Relaxed structures: Imm2 Cu2SnTe3(121) on Pmc21 ScAlN2(100) [wurtzite (11-20)]

1 cell of Cu2SnTe3(121) on 2 of ScAlN2(100), with [1-11] along [01-1]; the film is strained by +4.4% and +2.1% in the plane and −2.5% along its normal. The learned potential PET-MAD placed the film on the substrate, for up to three pairs of terminations. DFT then relaxed up to 6 Å on each side of the interface, with the rest of the substrate held and the rest of the film rigid, and the same atoms of each slab alone.

The interface (24 Al, 8 Cu, 48 N, 24 Sc, 4 Sn and 12 Te atoms), relaxed in r2SCAN+rVV10:
120
Lattice="4.9339 5.9155 0 -4.9339 5.9155 0 0 0 44.8" pbc="T T F"
N -0.549 3.836 6.865
N -3.016 7.997 6.865
N 1.918 7.997 6.865
N -0.549 9.751 6.865
Al 0.166 2.229 7.174
Al -2.301 3.689 7.174
Al 2.633 3.689 7.174
Al 0.166 8.144 7.174
Sc -0.011 4.914 8.483
Sc -2.479 6.919 8.482
Sc 2.455 6.919 8.482
Sc -0.011 10.83 8.483
N -0.335 1.103 8.569
N -2.802 4.816 8.568
N 2.132 4.816 8.568
N -0.335 7.018 8.569
Al 0.088 2.025 10.223
N -0.497 3.802 10.171
Al -2.38 3.891 10.222
Al 2.554 3.891 10.222
Al 0.088 7.941 10.223
N -2.963 8.029 10.171
N 1.971 8.029 10.171
N -0.497 9.717 10.171
N -0.308 1.085 11.85
N -2.775 4.83 11.85
N 2.159 4.83 11.85
Sc -0.003 4.878 11.85
Sc -2.47 6.953 11.85
N -0.308 7.001 11.85
Sc 2.464 6.953 11.85
Sc -0.003 10.793 11.85
Al 0.092 2.013 13.511
N -0.497 3.784 13.511
Al -2.375 3.903 13.511
Al 2.559 3.903 13.511
Al 0.092 7.928 13.511
N -2.964 8.047 13.511
N 1.97 8.047 13.511
N -0.497 9.7 13.511
N -0.308 1.085 15.172
N -2.775 4.83 15.172
N 2.159 4.83 15.172
Sc -0.003 4.878 15.172
Sc -2.47 6.953 15.172
N -0.308 7.001 15.172
Sc 2.464 6.953 15.172
Sc -0.003 10.793 15.172
Al 0.092 2.013 16.833
N -0.497 3.784 16.833
Al -2.375 3.903 16.833
Al 2.559 3.903 16.833
Al 0.092 7.928 16.833
N -2.964 8.047 16.833
N 1.97 8.047 16.833
N -0.497 9.7 16.833
N -0.308 1.085 18.494
N -2.775 4.83 18.494
N 2.159 4.83 18.494
Sc -0.003 4.878 18.494
Sc -2.47 6.953 18.494
N -0.308 7.001 18.494
Sc 2.464 6.953 18.494
Sc -0.003 10.793 18.494
Al 0.092 2.013 20.155
N -0.497 3.784 20.155
Al -2.375 3.903 20.155
Al 2.559 3.903 20.155
Al 0.092 7.928 20.155
N -2.964 8.047 20.155
N 1.97 8.047 20.155
N -0.497 9.7 20.155
N -0.31 1.064 21.773
N -2.807 4.826 21.764
N 2.158 4.837 21.813
Sc -0.008 4.889 21.828
Sc -2.497 6.942 21.833
N -0.344 7.009 21.77
Sc 2.46 6.961 21.835
Sc -0.032 10.781 21.838
Al 0.075 1.975 23.406
Al -2.392 3.908 23.392
Al 0.045 7.927 23.411
N -0.516 3.738 23.46
Al 2.519 3.928 23.478
N -2.971 8.039 23.544
N 1.918 8.058 23.504
N -0.518 9.726 23.584
N -0.594 0.865 24.808
N -2.695 5.025 24.887
N -0.253 6.81 24.91
N 1.906 4.87 25.036
Sc -0.27 4.771 25.195
Sc -2.291 6.988 25.183
Sc 2.061 6.95 25.224
Sc 0.22 10.783 25.195
Te -0.177 1.873 26.648
Sn 2.479 3.624 26.659
Te 0.841 8.862 27.467
Cu -0.282 6.752 28.249
Te 1.266 4.845 28.842
Cu 0.655 2.438 29.384
Te -2.354 6.73 29.624
Sn -3.317 4.076 29.919
Te -1.443 2.016 30.671
Cu 2.578 5.518 31.025
Te -0.478 9.874 31.758
Cu -1.298 7.387 31.917
Te 0.668 5.871 32.67
Sn -0.408 3.271 33.035
Te -3.257 7.271 33.624
Cu 0.65 10.804 33.938
Te -2.55 3.194 34.842
Cu 1.505 6.635 35.002
Te 3.514 5.029 35.476
Sn -2.208 8.283 36.127
Cu -0.836 4.157 36.448
Te -0.197 6.557 36.915
Cu -0.367 0.667 37.014
Te 0.646 2.672 37.939

The strained slab of Imm2 Cu2SnTe3(121) alone (8 Cu, 4 Sn and 12 Te atoms), relaxed in r2SCAN+rVV10:
24
Lattice="4.9339 5.9155 0 -4.9339 5.9155 0 0 0 25.6" pbc="T T F"
Te -1.24 1.513 7.398
Te 1.087 8.67 7.942
Sn 3.682 4.905 8.641
Cu -0.214 6.81 8.987
Te 1.005 4.604 9.188
Cu 0.334 2.114 9.374
Te -2.464 6.73 10.072
Sn -3.248 4.007 10.443
Te -1.423 1.935 11.22
Cu 2.443 5.388 11.232
Te -0.505 9.869 12.204
Cu -1.311 7.379 12.365
Te 0.655 5.863 13.118
Sn -0.42 3.262 13.483
Te -3.27 7.263 14.072
Cu 0.638 10.796 14.386
Te -2.563 3.186 15.29
Cu 1.493 6.627 15.45
Te 3.501 5.02 15.924
Sn -2.221 8.275 16.575
Cu -0.849 4.149 16.896
Te -0.21 6.549 17.363
Cu -0.379 0.659 17.462
Te 0.634 2.664 18.387

The interface (24 Al, 8 Cu, 48 N, 24 Sc, 4 Sn and 12 Te atoms), relaxed in r2SCAN+rVV10:
120
Lattice="4.9339 5.9155 0 -4.9339 5.9155 0 0 0 44.8" pbc="T T F"
Sc -0.033 4.91 7.199
Sc -2.5 6.927 7.198
Sc 2.434 6.927 7.198
Sc -0.033 10.825 7.199
N -0.392 0.983 7.333
N -2.856 4.938 7.333
N 2.078 4.938 7.333
N -0.392 6.899 7.333
N -0.512 3.794 8.835
N -2.982 8.04 8.835
N 1.951 8.04 8.835
N -0.512 9.71 8.835
Al 0.052 1.985 8.877
Al -2.413 3.933 8.877
Al 2.521 3.933 8.877
Al 0.052 7.901 8.877
Sc -0.01 4.878 10.54
Sc -2.48 6.955 10.538
Sc 2.454 6.955 10.538
Sc -0.01 10.793 10.54
N -0.313 1.086 10.564
N -2.78 4.832 10.564
N 2.154 4.832 10.564
N -0.313 7.002 10.564
Al 0.092 2.013 12.202
N -0.497 3.784 12.202
Al -2.375 3.903 12.202
Al 2.559 3.903 12.202
Al 0.092 7.928 12.202
N -2.964 8.047 12.202
N 1.97 8.047 12.202
N -0.497 9.7 12.202
N -0.308 1.085 13.863
N -2.775 4.83 13.863
N 2.159 4.83 13.863
Sc -0.003 4.878 13.863
Sc -2.47 6.953 13.863
N -0.308 7.001 13.863
Sc 2.464 6.953 13.863
Sc -0.003 10.793 13.863
Al 0.092 2.013 15.524
N -0.497 3.784 15.524
Al -2.375 3.903 15.524
Al 2.559 3.903 15.524
Al 0.092 7.928 15.524
N -2.964 8.047 15.524
N 1.97 8.047 15.524
N -0.497 9.7 15.524
N -0.308 1.085 17.184
N -2.775 4.83 17.184
N 2.159 4.83 17.184
Sc -0.003 4.878 17.184
Sc -2.47 6.953 17.184
N -0.308 7.001 17.184
Sc 2.464 6.953 17.184
Sc -0.003 10.793 17.184
Al 0.092 2.013 18.845
N -0.497 3.784 18.845
Al -2.375 3.903 18.845
Al 2.559 3.903 18.845
Al 0.092 7.928 18.845
N -2.964 8.047 18.845
N 1.97 8.047 18.845
N -0.497 9.7 18.845
N -0.308 1.085 20.506
N -2.775 4.83 20.506
N 2.159 4.83 20.506
Sc -0.003 4.878 20.506
Sc -2.47 6.953 20.506
N -0.308 7.001 20.506
Sc 2.464 6.953 20.506
Sc -0.003 10.793 20.506
Al 0.09 2.021 22.137
Al -2.364 3.887 22.133
Al 0.094 7.952 22.142
N -0.474 3.802 22.182
Al 2.553 3.901 22.159
N -2.96 8.036 22.164
N 1.977 8.029 22.183
N -0.495 9.73 22.203
N -0.389 1.08 23.766
N -2.786 4.788 23.751
N 2.147 4.868 23.806
Sc -2.464 6.925 23.839
N -0.307 7.027 23.786
Sc -0.018 4.902 23.865
Sc 2.392 6.961 23.9
Sc -0.022 10.83 23.885
Al 0.161 2.095 25.233
Al -2.379 3.826 25.329
Al 2.476 3.864 25.385
Al -0.028 7.95 25.406
N -3.005 8.083 25.35
N -0.549 3.755 25.489
N 1.843 8.029 25.621
N -0.618 9.725 25.605
Te 0.687 10.898 26.874
Cu 0.514 4.358 27.088
Te -1.122 6.439 27.367
Sn 1.821 7.794 27.886
Te -0.641 2.715 28.807
Cu 4.45 6.091 28.893
Te 2.27 4.813 28.985
Sn -1.646 8.029 29.637
Te -3.415 5.862 30.486
Cu -2.338 3.458 30.633
Te 0.572 7.981 31.413
Cu 1.433 5.503 31.613
Te -0.534 3.987 32.365
Sn 0.542 1.387 32.731
Te 3.391 5.387 33.319
Cu -0.516 8.92 33.633
Te -2.249 7.225 34.538
Cu -1.371 4.751 34.697
Te 1.554 9.06 35.171
Sn 2.342 6.399 35.822
Cu 0.97 2.272 36.144
Te 0.331 4.673 36.611
Cu 0.501 10.614 36.709
Te -0.512 0.788 37.635
